Relaxed structures from a DFT study of these cases:
- an O vacancy near the interface of amorphous SiO2 on amorphous InGaZnO4
- an O vacancy with added 2 H near the interface of amorphous SiO2 on amorphous InGaZnO4

They can include metastable forms and reference structures, such as a clean host or a free molecule. Learned potentials proposed many of the starting structures, and made any amorphous part.

A periodic cell (Ga20H2In20O149Si35Zn20, charge +2), relaxed in HSE06:
246
Lattice="11 0 0 0 11 0 0 0 26.3236" pbc="T T T"
O 4.794 10.325 0.016
O 6.931 4.556 0.076
Si 9.327 10.052 0.073
O 7.638 9.971 0.193
O 9.811 0.53 0.264
O 6.774 1.901 0.463
Zn 8.925 2.132 0.498
O 1.581 7.509 0.519
O 4.689 3.763 0.592
Zn 0.464 5.828 0.591
Ga 6.299 0.163 0.732
O 2.203 2.525 0.736
O 2.174 10.468 0.822
In 5.427 5.812 0.943
O 9.56 6.077 0.987
O 6.699 7.455 1.109
O 10.02 9.077 1.193
In 8.657 7.616 1.899
Ga 0.938 8.742 1.918
Zn 3.029 3.897 1.986
O 9.14 3.188 2.103
In 1.931 1.023 2.198
O 1.085 4.756 2.201
O 6.045 10.815 2.496
O 4.337 5.429 2.695
Zn 4.6 9.427 2.718
Ga 10.736 3.614 2.852
O 2.708 8.491 2.854
O 10.972 7.505 3.097
O 0.75 10.287 3.129
O 6.046 2.869 3.239
Zn 7.891 2.445 3.307
O 0.509 2.036 3.364
O 3.509 10.968 3.377
O 3.185 2.561 3.455
Zn 3.673 7.021 3.748
O 8.175 8.576 3.672
Ga 5.563 4.534 3.825
O 7.025 5.639 3.92
Zn 0.811 5.926 3.898
Zn 7.412 10.326 3.854
In 5.03 1.25 4.026
O 8.558 0.875 4.224
O 5.143 8.259 4.244
Ga 2.233 9.875 4.167
O 10.354 4.53 4.477
In 10.636 0.639 4.662
Zn 6.85 7.431 4.828
In 9.967 8.184 4.791
O 2.42 6.182 4.96
Ga 2.538 2.233 5.16
In 8.423 4.936 5.331
O 6.176 10.96 5.279
O 1.736 0.591 5.434
O 4.774 4.627 5.49
O 7.263 3.221 5.721
O 2.654 9.056 5.721
O 10.549 9.863 5.732
O 8.617 6.946 5.833
O 4.237 1.925 5.946
Zn 5.05 9.39 5.936
O 0.219 7.033 6.119
O 1.831 3.601 6.204
O 10.064 1.876 6.317
Zn 10.851 3.662 6.312
Ga 3.13 4.975 6.28
In 7.88 1.264 6.355
Ga 1.934 7.548 6.495
Ga 5.622 3.526 6.768
O 6.21 7.991 6.874
O 9.406 4.783 7.283
In 2.002 10.514 7.266
O 3.179 6.458 7.412
Ga 9.995 6.626 7.479
O 8.133 10.512 7.458
Zn 10.002 9.852 7.598
O 4.25 10.191 7.573
Ga 4.491 1.009 7.664
O 6.104 1.864 7.689
O 3.914 3.939 7.911
O 6.419 4.891 7.876
Ga 7.507 8.818 7.882
Zn 5.277 6.662 7.99
O 1.613 8.622 8.177
O 2.755 1.274 8.308
Zn 10.348 1.674 8.316
O 9.207 8.122 8.256
O 0.309 10.992 8.44
O 8.46 2.229 8.512
Ga 2.399 3.053 8.559
Ga 7.945 4.04 8.607
O 0.394 6.138 8.736
O 0.561 3.249 8.764
In 2.265 6.983 9.389
Ga 6.826 1.48 9.474
O 4.365 7.665 9.472
O 6.831 9.096 9.591
Ga 10.79 4.686 9.656
In 4.758 9.643 9.705
O 5.05 0.707 9.76
Zn 4.933 4.265 9.775
O 8.952 4.94 9.89
Zn 0.894 9.644 9.948
O 6.625 3.259 10.094
O 3.176 3.089 10.321
O 3.441 5.65 10.588
O 6.222 5.972 10.645
O 2.831 10.118 10.732
O 10.225 10.293 10.769
In 3.14 1.133 10.889
In 8.308 9.593 10.907
O 7.634 0.708 10.984
O 1.366 8.012 11.094
Ga 7.96 5.869 11.172
Ga 4.754 6.841 11.244
O 0.553 4.974 11.319
O 9.755 2.533 11.419
Zn 2.436 4.327 11.613
Ga 10.476 0.868 11.692
O 8.963 7.322 11.664
O 1.224 1.427 11.864
In 7.74 2.671 11.891
O 4.755 8.572 12.024
In 0.152 6.888 12.344
Zn 10.662 3.8 12.619
O 7.778 4.678 12.585
In 2.681 8.958 12.652
O 7.533 9.451 12.848
O 5.744 2.692 12.892
O 3.596 1.158 13.004
O 4.534 5.953 13.117
O 9.921 0.023 13.337
O 2.504 4.323 13.52
O 2.156 7.011 13.486
Ga 5.75 9.172 13.53
Zn 7.896 0.21 13.633
In 6.016 4.604 13.631
Zn 8.52 7.885 13.55
O 5.902 0.145 13.743
Si 5.01 1.488 13.717
O 10.328 5.477 13.664
O 10.42 8.38 13.672
O 1.355 10.206 13.774
In 1.672 1.456 13.913
Si 3.094 5.763 13.941
O 8.229 2.067 14.017
O 10.867 2.602 14.116
Si 10.798 9.874 14.112
O 6.657 7.726 14.462
O 4.082 9.211 14.491
Si 9.485 2.504 14.963
O 4.675 2.111 15.174
Si 9.828 5.413 15.188
O 8.69 6.587 15.393
O 9.159 3.991 15.529
O 6.375 5.234 15.484
O 3.477 5.762 15.557
Si 7.058 6.659 15.624
O 10.349 10.013 15.668
O 1.783 1.624 15.887
Si 4.05 9.536 16.079
O 9.675 1.507 16.215
O 0.072 5.682 16.168
O 5.372 10.403 16.416
O 7.894 10.668 16.492
O 2.705 10.247 16.574
Si 9.49 10.967 16.642
Si 4.797 2.256 16.779
Si 3.571 5.088 17
O 4.257 8.199 16.967
Si 2.335 0.755 17.09
O 4.495 3.802 17.114
O 6.738 7.232 17.105
O 6.275 1.725 17.204
Si 6.536 0.119 17.261
O 3.733 1.398 17.619
O 2.123 4.919 17.653
Si 0.584 5.488 17.668
Si 5.374 7.529 17.878
O 4.502 6.076 18.155
O 9.932 10.695 18.156
O 1.339 0.715 18.349
O 0.61 6.959 18.335
O 10.615 4.497 18.491
O 6.53 10.64 18.797
Si 10.914 0.591 19.081
H 4.614 5.748 19.098
O 10.149 2.001 19.253
O 5.781 8.172 19.284
H 5.486 3.23 19.588
O 2.641 8.149 19.593
Si 10.366 3.509 19.749
Si 1.255 7.318 19.76
Si 5.894 9.692 19.929
O 4.354 10.031 20.288
O 3.153 3.715 20.496
O 1.63 5.926 20.474
O 0.129 10.887 20.502
O 0.257 8.236 20.628
O 0.667 3.49 20.683
Si 4.741 3.782 20.716
O 9.121 4.013 20.666
O 5.005 5.431 20.71
Si 3.341 8.909 20.852
Si 1.851 4.46 21.098
O 6.729 9.796 21.279
Si 0.598 9.637 21.391
O 4.09 7.762 21.729
O 2.192 9.653 21.691
Si 4.965 6.444 22.018
O 5.125 3.081 22.098
Si 8.888 3.92 22.269
O 6.488 6.847 22.279
O 7.668 2.923 22.579
O 1.95 4.688 22.683
O 8.853 7.996 22.794
O 10.854 9.698 22.796
Si 6.787 10.35 22.82
O 6.104 0.814 22.94
O 8.547 5.372 22.934
O 10.253 3.461 22.986
Si 6.223 2.409 23.075
O 8.371 10.565 23.116
Si 7.829 6.815 23.154
O 4.36 5.586 23.26
Si 9.423 9.385 23.427
O 6.127 9.302 23.825
Si 2.935 5.074 23.893
O 5.88 2.897 24.574
Si 10.617 3.499 24.567
O 2.4 6.373 24.707
O 0.776 2.412 24.843
O 3.018 3.725 24.797
O 7.52 6.839 24.753
O 9.628 9.262 25.012
O 3.013 0.949 25.118
O 2.863 9.105 25.08
O 10.922 4.986 25.167
O 9.166 3.229 25.28
Si 2.285 2.396 25.44
In 8.717 5.296 25.65
In 6.215 8.438 25.637
Si 2.78 7.596 25.711
Si 3.19 10.501 25.887
Si 6.01 3.224 26.153
O 4.329 7.285 26.196

A periodic cell (Ga20H2In20O149Si35Zn20, charge +2), relaxed in HSE06:
246
Lattice="11 0 0 0 11 0 0 0 26.3236" pbc="T T T"
O 6.929 4.545 0.066
Si 9.327 10.042 0.071
O 7.639 9.961 0.192
O 9.809 0.521 0.253
O 6.774 1.887 0.451
Zn 8.928 2.123 0.506
O 1.582 7.503 0.521
O 4.687 3.749 0.57
Zn 0.46 5.819 0.605
Ga 6.3 0.152 0.742
O 2.205 2.52 0.737
O 2.216 10.478 0.827
In 5.421 5.798 0.94
O 9.557 6.071 0.99
O 6.694 7.44 1.095
O 10.017 9.064 1.188
In 8.647 7.609 1.896
Ga 0.936 8.717 1.94
Zn 3.013 3.89 2.002
O 9.121 3.187 2.106
In 1.939 1.012 2.211
O 1.07 4.74 2.2
O 6.035 10.78 2.497
O 4.332 5.406 2.688
Zn 4.599 9.398 2.769
Ga 10.722 3.596 2.857
O 2.713 8.47 2.868
O 10.963 7.485 3.098
O 0.757 10.268 3.121
O 6.021 2.837 3.222
O 0.482 2.009 3.343
Zn 7.876 2.445 3.321
O 3.51 10.946 3.404
O 3.157 2.544 3.463
O 8.159 8.553 3.668
Ga 5.556 4.505 3.822
Zn 3.666 6.993 3.767
O 7.019 5.608 3.917
Zn 0.797 5.905 3.908
Zn 7.409 10.303 3.863
In 5.037 1.217 4.046
O 8.548 0.859 4.211
Ga 2.223 9.858 4.187
O 5.139 8.22 4.291
O 10.357 4.505 4.489
In 10.625 0.629 4.664
In 9.943 8.162 4.79
O 2.41 6.141 4.947
Zn 6.84 7.393 4.858
Ga 2.545 2.208 5.178
In 8.419 4.919 5.343
O 6.18 10.915 5.295
O 1.721 0.573 5.435
O 4.762 4.595 5.482
O 7.258 3.195 5.681
O 2.631 9.023 5.736
O 10.547 9.843 5.713
O 8.587 6.931 5.83
O 4.238 1.886 5.939
Zn 5.048 9.327 5.993
O 0.179 7.011 6.112
In 7.872 1.256 6.342
O 10.047 1.871 6.316
O 1.854 3.557 6.276
Zn 10.856 3.65 6.338
Ga 3.137 4.982 6.293
Ga 1.88 7.532 6.519
Ga 5.638 3.536 6.773
O 6.234 7.972 6.964
O 9.414 4.776 7.284
In 2.008 10.499 7.275
O 2.988 6.388 7.454
Ga 9.986 6.62 7.504
O 8.188 10.54 7.452
Zn 10.045 9.832 7.591
O 4.247 10.184 7.585
Ga 4.496 1.004 7.668
O 6.114 1.861 7.683
O 6.522 4.889 7.811
O 3.959 3.897 7.907
Ga 7.529 8.882 7.882
O 1.568 8.631 8.192
O 2.749 1.266 8.283
Zn 10.323 1.655 8.32
O 9.205 8.131 8.256
O 0.313 0.002 8.441
Zn 5.69 6.662 8.372
O 8.453 2.23 8.55
Ga 2.36 3.043 8.46
Ga 7.978 4.036 8.604
O 0.528 3.253 8.736
O 0.349 6.163 8.786
In 2.274 6.967 9.389
Ga 6.804 1.506 9.491
O 4.334 7.68 9.477
O 6.831 9.173 9.582
Ga 10.794 4.678 9.674
In 4.742 9.654 9.721
O 5.028 0.731 9.755
Zn 4.804 4.133 9.775
O 8.956 4.928 9.909
Zn 0.882 9.631 9.953
O 6.562 3.297 10.093
O 3.08 3.079 10.272
O 6.318 6.229 10.422
O 3.521 5.601 10.579
O 2.819 10.125 10.739
O 10.222 10.326 10.766
In 3.09 1.139 10.876
In 8.307 9.627 10.914
O 7.617 0.754 11.01
Ga 7.974 5.934 11.134
O 1.387 8.002 11.096
Ga 4.782 6.839 11.24
O 0.571 4.979 11.328
O 9.739 2.57 11.431
Zn 2.443 4.328 11.612
Ga 10.458 0.899 11.698
O 8.995 7.359 11.654
O 1.202 1.462 11.875
In 7.721 2.736 11.885
O 4.768 8.577 12.016
In 0.162 6.898 12.348
O 7.669 4.758 12.526
Zn 10.682 3.812 12.629
In 2.692 8.959 12.661
O 7.54 9.471 12.848
O 5.734 2.718 12.909
O 3.584 1.182 12.983
O 4.565 5.958 13.093
O 9.911 0.046 13.337
O 2.537 4.325 13.511
O 2.175 7.006 13.482
Zn 8.53 7.903 13.545
Ga 5.757 9.18 13.527
Zn 7.881 0.253 13.604
O 5.892 0.156 13.711
Si 4.996 1.496 13.706
In 6.005 4.599 13.716
O 10.291 5.496 13.651
O 10.431 8.399 13.67
O 1.354 10.228 13.757
In 1.674 1.478 13.921
Si 3.123 5.767 13.945
O 8.222 2.114 14.005
O 10.864 2.624 14.126
Si 10.799 9.897 14.103
O 6.674 7.729 14.441
O 4.082 9.206 14.48
Si 9.477 2.533 14.964
O 4.662 2.089 15.173
Si 9.829 5.441 15.192
O 8.71 6.626 15.42
O 9.155 4.02 15.533
O 6.416 5.262 15.533
O 3.529 5.755 15.542
Si 7.075 6.704 15.646
O 10.36 10.04 15.661
O 1.76 1.648 15.897
O 0.098 5.691 16.144
Si 4.041 9.544 16.069
O 9.652 1.527 16.21
O 5.36 10.428 16.372
O 2.691 10.268 16.534
O 7.887 10.672 16.461
Si 9.478 10.981 16.624
Si 4.787 2.254 16.777
Si 3.654 5.146 17.037
O 4.234 8.244 16.992
Si 2.325 0.763 17.081
O 4.504 3.792 17.097
O 6.726 7.319 17.096
Si 6.527 0.108 17.235
O 6.264 1.715 17.214
O 3.722 1.396 17.625
O 2.163 4.944 17.63
Si 0.631 5.491 17.638
Si 5.324 7.476 17.874
O 4.541 6.058 18.132
O 9.91 10.707 18.142
O 1.334 0.699 18.347
O 0.617 6.958 18.326
O 10.649 4.503 18.464
O 6.529 10.594 18.763
Si 10.9 0.593 19.064
O 10.15 2.012 19.231
O 5.739 8.13 19.3
H 5.48 3.24 19.54
O 2.639 8.167 19.586
Si 10.375 3.52 19.715
Si 1.257 7.329 19.744
H 4.835 5.802 19.783
Si 5.892 9.655 19.9
O 4.363 10.048 20.282
O 3.15 3.735 20.515
O 1.645 5.95 20.487
O 0.095 10.895 20.493
O 9.133 4.019 20.645
O 0.257 8.245 20.616
O 0.668 3.499 20.666
Si 4.725 3.713 20.69
O 5.009 5.454 20.708
Si 3.327 8.948 20.83
Si 1.83 4.48 21.099
O 6.727 9.772 21.256
Si 0.584 9.649 21.375
O 4.064 7.79 21.732
O 2.18 9.691 21.669
O 5.172 3.106 22.078
Si 4.948 6.517 22.081
Si 8.905 3.916 22.248
O 6.482 6.844 22.286
O 7.696 2.901 22.562
O 1.926 4.686 22.686
O 8.855 7.991 22.783
O 10.851 9.698 22.788
Si 6.783 10.332 22.793
O 6.103 0.805 22.905
O 8.536 5.365 22.901
O 10.264 3.47 22.981
Si 6.255 2.393 23.066
O 8.364 10.556 23.1
O 4.336 5.571 23.227
Si 7.841 6.809 23.155
Si 9.421 9.383 23.419
O 6.127 9.281 23.8
Si 2.906 5.073 23.896
O 5.897 2.888 24.556
Si 10.619 3.495 24.566
O 2.398 6.387 24.692
O 7.526 6.827 24.747
O 0.779 2.41 24.84
O 3.013 3.728 24.792
O 9.622 9.257 25.003
O 3.022 0.953 25.107
O 2.862 9.107 25.078
O 10.925 4.982 25.168
O 9.169 3.22 25.278
Si 2.286 2.393 25.445
In 6.211 8.446 25.637
In 8.717 5.284 25.66
Si 2.777 7.601 25.713
Si 3.207 10.507 25.879
Si 6.013 3.21 26.144
O 4.327 7.275 26.182
O 4.819 10.324 26.294

A periodic cell (Ga20H2In20O149Si35Zn20), relaxed in HSE06:
246
Lattice="11 0 0 0 11 0 0 0 26.3236" pbc="T T T"
O 4.743 10.332 0.035
Si 9.307 10.084 0.086
O 7.618 9.962 0.192
O 9.752 0.551 0.417
O 6.715 1.894 0.418
O 1.57 7.498 0.535
Zn 8.837 2.151 0.569
O 4.646 3.75 0.56
Zn 0.451 5.811 0.581
Ga 6.264 0.152 0.718
O 2.16 2.512 0.718
O 2.119 10.456 0.814
In 5.391 5.791 0.902
O 9.548 6.028 1.028
O 6.689 7.42 1.073
O 10.006 9.043 1.144
In 8.642 7.604 1.873
Ga 0.939 8.738 1.909
Zn 2.995 3.876 1.975
In 1.898 1.016 2.194
O 9.051 3.219 2.165
O 1.052 4.734 2.19
O 6.044 10.784 2.486
O 4.321 5.413 2.67
Zn 4.603 9.398 2.732
O 2.726 8.478 2.847
Ga 10.686 3.61 2.854
O 10.976 7.499 3.087
O 0.744 10.262 3.125
O 5.993 2.838 3.204
O 0.437 2.009 3.316
O 3.126 2.539 3.442
Zn 7.854 2.475 3.436
O 3.502 10.951 3.353
O 8.165 8.554 3.646
Ga 5.535 4.507 3.803
Zn 3.667 7.001 3.753
O 7.002 5.603 3.93
Zn 0.797 5.908 3.892
Zn 7.406 10.302 3.853
In 5.03 1.204 4.021
O 8.548 0.844 4.241
Ga 2.233 9.863 4.165
O 5.146 8.222 4.275
O 10.347 4.518 4.489
In 10.63 0.624 4.658
Zn 6.844 7.397 4.846
In 9.95 8.166 4.773
O 2.413 6.147 4.934
Ga 2.55 2.208 5.172
O 6.167 10.899 5.279
O 1.731 0.563 5.404
In 8.406 4.926 5.36
O 4.745 4.58 5.468
O 7.274 3.163 5.625
O 2.638 9.022 5.711
O 10.545 9.841 5.718
O 8.588 6.942 5.813
O 4.252 1.889 5.914
Zn 5.062 9.319 5.992
O 0.185 7.01 6.094
O 1.843 3.567 6.229
O 10.084 1.855 6.322
Zn 10.857 3.646 6.324
Ga 3.124 4.972 6.287
In 7.905 1.244 6.363
Ga 1.89 7.529 6.501
Ga 5.622 3.506 6.741
O 6.238 7.962 6.982
O 9.425 4.773 7.276
In 1.992 10.483 7.257
O 3.004 6.386 7.438
Ga 10.001 6.612 7.489
O 8.177 10.515 7.464
O 6.109 1.834 7.641
Zn 10.04 9.812 7.595
O 4.252 10.157 7.585
Ga 4.484 0.977 7.662
O 6.536 4.879 7.734
O 3.954 3.88 7.913
Ga 7.529 8.857 7.925
O 2.727 1.258 8.177
O 1.571 8.617 8.157
O 9.215 8.111 8.251
Zn 10.339 1.644 8.351
Zn 5.667 6.629 8.362
O 8.459 2.22 8.486
Ga 2.383 3.004 8.514
O 0.305 10.973 8.458
Ga 7.944 4.018 8.616
O 0.551 3.237 8.758
O 0.36 6.139 8.757
Ga 6.784 1.488 9.435
In 2.272 6.973 9.377
O 4.341 7.652 9.488
O 6.855 9.146 9.631
O 5.003 0.727 9.727
Ga 10.78 4.673 9.655
In 4.754 9.631 9.738
Zn 4.818 4.11 9.797
O 8.945 4.899 9.91
O 6.594 3.29 10.008
Zn 0.889 9.661 9.992
O 3.125 3.011 10.298
O 6.29 6.134 10.42
O 3.483 5.566 10.556
O 2.857 10.136 10.765
O 7.596 0.727 10.901
O 10.276 10.375 10.867
O 1.354 8.001 11.037
In 8.325 9.705 10.971
In 3.171 1.123 11.088
Ga 7.941 5.862 11.181
O 0.524 4.966 11.324
Ga 4.773 6.76 11.271
O 9.773 2.492 11.446
Zn 2.369 4.303 11.551
O 8.968 7.296 11.671
Ga 10.597 0.894 11.893
In 7.752 2.63 11.859
O 1.298 1.594 12.024
O 4.785 8.506 12.02
In 0.116 6.909 12.325
O 7.654 4.648 12.539
O 5.758 2.593 12.642
Zn 10.532 3.846 12.621
In 2.715 8.882 12.672
O 7.569 9.475 12.893
O 4.543 5.75 13.063
O 3.649 1.235 13.178
O 2.162 6.858 13.284
O 9.947 0.018 13.45
O 2.485 4.189 13.497
Zn 8.517 7.868 13.571
Ga 5.756 9.145 13.564
O 1.399 10.112 13.628
Si 5.149 1.519 13.729
O 10.249 5.492 13.664
O 10.411 8.369 13.688
O 5.931 0.116 13.76
In 5.983 4.348 13.787
Zn 7.941 0.152 13.886
Si 3.092 5.677 13.901
In 1.869 2.093 14.03
O 8.226 2.073 14.007
O 10.832 2.684 14.145
Si 10.904 9.849 14.121
O 6.627 7.659 14.369
O 4.076 9.079 14.479
Si 9.458 2.507 14.998
O 5.197 2.443 15.058
Si 9.753 5.43 15.2
O 8.618 6.595 15.388
O 6.33 5.231 15.509
O 3.32 5.867 15.478
O 9.111 3.993 15.562
Si 6.979 6.669 15.617
O 10.605 9.994 15.705
O 1.876 1.718 15.952
Si 4.108 9.448 16.079
O 9.675 1.447 16.182
O 10.982 5.764 16.164
O 5.592 10.073 16.247
O 2.873 10.366 16.501
O 8.122 10.393 16.494
O 3.885 3.647 16.672
Si 9.668 10.898 16.653
Si 5.167 2.51 16.824
O 6.54 1.429 16.9
Si 3.475 5.13 16.944
O 6.636 7.302 17.048
Si 2.634 0.884 17.073
O 4.126 8.19 17.078
Si 6.669 10.879 17.138
O 4.119 1.378 17.477
H 5.987 3.483 17.561
O 2.026 5.165 17.677
Si 0.5 5.641 17.675
O 4.534 5.886 17.942
Si 5.239 7.334 17.881
O 10.225 10.746 18.147
O 0.425 7.114 18.347
O 1.652 0.841 18.375
O 10.552 4.633 18.515
O 6.555 10.427 18.697
Si 0.187 0.715 19.024
O 10.339 2.087 19.116
O 5.696 8 19.297
H 5.408 3.291 19.553
O 2.562 8.137 19.621
Si 10.403 3.568 19.715
Si 1.102 7.45 19.761
Si 5.877 9.537 19.851
O 4.356 9.948 20.251
O 3.153 4.097 20.43
O 0.358 0.112 20.507
O 9.104 3.933 20.632
O 1.309 6.085 20.584
O 0.165 8.477 20.577
O 0.68 3.576 20.691
Si 4.734 3.916 20.68
O 5.297 5.422 20.925
Si 3.336 8.855 20.853
Si 1.796 4.641 21.084
O 6.693 9.708 21.233
Si 0.654 9.802 21.379
O 2.227 9.633 21.734
O 4.054 7.704 21.757
O 4.946 3.038 22.035
Si 5.024 6.465 22.116
Si 8.818 3.932 22.22
O 7.528 3.032 22.548
O 6.475 7.032 22.492
O 1.946 4.769 22.683
Si 6.749 10.355 22.733
O 6.068 0.823 22.791
O 8.551 5.429 22.826
O 8.943 8.054 22.808
O 10.857 9.895 22.762
Si 6.093 2.417 22.976
O 10.144 3.431 22.995
O 8.332 10.606 23.023
Si 7.911 6.877 23.167
O 4.379 5.62 23.372
Si 9.442 9.499 23.379
Si 2.929 5.085 23.902
O 6.109 9.412 23.859
O 5.765 2.822 24.518
Si 10.555 3.468 24.56
O 0.726 2.391 24.823
O 2.963 3.712 24.781
O 2.358 6.349 24.758
O 7.676 6.89 24.786
O 9.648 9.434 24.971
O 2.961 0.933 25.109
O 2.827 9.095 25.084
O 10.871 4.959 25.161
O 9.129 3.195 25.321
Si 2.237 2.385 25.421
In 6.245 8.423 25.594
In 8.704 5.267 25.679
Si 2.764 7.59 25.718
Si 3.15 10.494 25.887
Si 5.94 3.197 26.076
O 4.321 7.295 26.184
O 6.857 4.546 26.278

A periodic cell (Ga20H2In20O149Si35Zn20, charge +1, net moment 1 μB), relaxed in HSE06:
246
Lattice="11 0 0 0 11 0 0 0 26.3236" pbc="T T T"
O 6.903 4.544 0.001
Si 9.336 10.07 0.094
O 7.647 9.957 0.192
O 9.795 0.536 0.408
O 6.752 1.885 0.425
Zn 8.88 2.136 0.536
O 1.568 7.495 0.514
O 4.681 3.74 0.56
Zn 0.45 5.811 0.592
Ga 6.293 0.145 0.717
O 2.193 2.505 0.731
O 2.175 10.456 0.815
In 5.397 5.788 0.894
O 9.541 6.045 0.999
O 6.644 7.451 1.1
O 10.013 9.034 1.169
In 8.61 7.601 1.849
Ga 0.93 8.712 1.91
Zn 3.006 3.874 1.979
O 9.084 3.205 2.136
In 1.911 1.001 2.192
O 1.059 4.726 2.193
O 6.033 10.778 2.48
O 4.32 5.402 2.663
Zn 4.599 9.386 2.726
O 2.723 8.462 2.843
Ga 10.705 3.593 2.85
O 10.986 7.48 3.09
O 0.746 10.252 3.115
O 6.003 2.825 3.208
O 0.464 2.002 3.334
Zn 7.859 2.446 3.36
O 3.14 2.534 3.449
O 3.501 10.936 3.374
O 8.155 8.541 3.638
Zn 3.664 6.984 3.745
Ga 5.539 4.497 3.792
Zn 7.403 10.291 3.837
O 7.003 5.596 3.908
Zn 0.798 5.894 3.89
In 5.024 1.2 4.022
O 8.541 0.841 4.212
Ga 2.226 9.839 4.158
O 5.136 8.217 4.277
O 10.354 4.497 4.489
In 10.618 0.613 4.649
Zn 6.837 7.387 4.829
In 9.94 8.153 4.756
O 2.41 6.131 4.934
Ga 2.531 2.193 5.161
In 8.409 4.91 5.325
O 6.177 10.902 5.278
O 1.708 0.558 5.416
O 4.748 4.576 5.458
O 7.26 3.172 5.65
O 2.607 9.011 5.715
O 10.503 9.834 5.707
O 8.581 6.924 5.805
O 4.226 1.871 5.917
Zn 5.054 9.317 5.978
O 0.17 7.002 6.088
In 7.87 1.23 6.332
O 10.047 1.844 6.315
O 1.841 3.543 6.267
Zn 10.837 3.629 6.326
Ga 3.13 4.968 6.279
Ga 1.873 7.514 6.498
Ga 5.623 3.511 6.738
O 6.225 7.96 6.97
O 9.4 4.766 7.266
In 1.976 10.478 7.255
O 2.987 6.378 7.438
Ga 9.969 6.611 7.469
O 8.151 10.533 7.489
Ga 4.469 0.979 7.649
O 6.094 1.838 7.641
Zn 10.015 9.815 7.584
O 4.232 10.157 7.564
O 6.505 4.872 7.774
O 3.947 3.879 7.886
Ga 7.51 8.861 7.911
O 2.713 1.246 8.227
O 9.191 8.111 8.243
O 1.552 8.615 8.171
Zn 10.304 1.634 8.333
Zn 5.653 6.631 8.344
Ga 2.341 3.02 8.425
O 0.284 10.972 8.448
O 8.433 2.223 8.514
Ga 7.947 4.021 8.59
O 0.51 3.239 8.728
O 0.339 6.151 8.75
Ga 6.773 1.489 9.43
In 2.25 6.968 9.37
O 4.323 7.652 9.47
Ga 10.764 4.678 9.635
O 6.82 9.13 9.618
O 4.987 0.718 9.705
In 4.726 9.632 9.702
Zn 4.78 4.104 9.762
O 8.931 4.917 9.881
Zn 0.86 9.634 9.971
O 6.539 3.271 10.06
O 3.065 3.043 10.237
O 6.28 6.156 10.426
O 3.457 5.577 10.553
O 2.814 10.105 10.723
O 10.23 10.347 10.832
O 7.544 0.718 10.932
In 3.074 1.114 10.897
In 8.289 9.681 10.945
Ga 7.95 5.903 11.127
O 1.361 7.986 11.082
Ga 4.745 6.784 11.229
O 0.486 4.968 11.32
O 9.689 2.502 11.438
Zn 2.333 4.298 11.518
O 8.969 7.328 11.654
Ga 10.51 0.893 11.82
O 1.223 1.552 11.916
In 7.671 2.63 11.874
O 4.742 8.508 12.022
In 0.121 6.907 12.348
O 7.71 4.68 12.497
Zn 10.445 3.874 12.59
In 2.677 8.903 12.677
O 5.752 2.692 12.901
O 7.545 9.47 12.885
O 3.595 1.215 12.975
O 4.527 5.794 13.039
O 9.912 0.035 13.414
O 2.157 6.856 13.405
O 2.484 4.159 13.456
Zn 8.521 7.879 13.55
Ga 5.748 9.133 13.521
O 5.886 0.121 13.69
Si 5.014 1.47 13.7
In 6.063 4.566 13.721
O 10.229 5.524 13.672
O 10.402 8.385 13.701
O 1.369 10.141 13.691
Zn 7.894 0.178 13.827
In 1.808 2.006 13.898
Si 3.096 5.627 13.897
O 8.197 2.082 14.041
O 10.806 2.705 14.095
Si 10.849 9.878 14.127
O 6.656 7.643 14.374
O 4.095 9.126 14.484
Si 9.456 2.543 14.977
O 4.69 2.071 15.161
Si 9.792 5.448 15.225
O 9.108 4.023 15.549
O 6.406 5.236 15.54
O 3.483 5.615 15.472
O 8.679 6.63 15.475
Si 7.038 6.693 15.653
O 10.435 10.033 15.701
O 1.802 1.761 15.86
Si 4.036 9.543 16.061
O 9.691 1.527 16.204
O 0.076 5.677 16.151
O 5.39 10.403 16.312
O 2.682 10.323 16.413
O 7.92 10.672 16.386
Si 9.518 10.98 16.625
Si 4.813 2.219 16.778
Si 2.327 0.8 17.006
Si 3.643 5.09 17.01
O 6.643 7.371 17.049
O 4.508 3.745 17.073
O 4.175 8.314 17.072
Si 6.548 0.062 17.205
O 6.291 1.67 17.193
O 3.741 1.347 17.597
O 2.143 4.881 17.581
Si 0.646 5.496 17.641
Si 5.26 7.453 17.898
O 4.497 6.044 18.001
O 1.297 0.723 18.235
H 7.521 4.564 18.219
O 9.875 10.745 18.167
O 0.694 6.982 18.281
O 10.662 4.545 18.503
O 6.556 10.527 18.72
Si 10.913 0.637 19.044
O 10.171 2.055 19.238
O 5.749 8.094 19.304
H 5.574 3.345 19.562
O 2.696 8.122 19.63
Si 1.278 7.347 19.731
Si 10.422 3.552 19.756
Si 5.92 9.611 19.892
O 4.404 10.009 20.308
O 3.215 3.864 20.383
O 1.522 5.965 20.509
O 0.272 8.318 20.541
O 0.19 10.957 20.466
O 0.731 3.488 20.682
Si 4.801 3.893 20.672
O 9.181 4.066 20.678
O 5.162 5.46 20.894
Si 3.388 8.892 20.881
Si 1.902 4.504 21.054
O 6.78 9.764 21.235
Si 0.64 9.688 21.34
O 2.223 9.674 21.674
O 4.097 7.772 21.826
O 5.067 3.054 22.032
Si 5.019 6.479 22.128
Si 8.89 3.955 22.265
O 6.516 6.969 22.421
O 7.631 2.998 22.541
O 2.056 4.689 22.644
O 10.893 9.755 22.746
O 6.136 0.827 22.841
O 8.938 8.022 22.833
Si 6.818 10.362 22.761
Si 6.189 2.422 22.996
O 10.235 3.449 22.997
O 8.572 5.402 22.97
O 8.401 10.595 23.061
Si 7.894 6.865 23.206
O 4.42 5.635 23.401
Si 9.476 9.449 23.406
O 6.163 9.372 23.829
Si 2.965 5.079 23.902
O 5.847 2.859 24.522
Si 10.606 3.463 24.573
O 2.352 6.359 24.705
O 0.769 2.379 24.838
O 2.996 3.724 24.807
O 7.617 6.898 24.813
O 9.699 9.397 24.993
O 3.014 0.939 25.114
O 2.842 9.096 25.069
O 10.911 4.949 25.181
O 9.161 3.185 25.295
Si 2.28 2.385 25.435
In 8.722 5.264 25.643
In 6.205 8.442 25.608
Si 2.757 7.584 25.692
Si 3.185 10.489 25.875
Si 5.988 3.201 26.093
O 4.309 7.275 26.166
O 4.791 10.304 26.321
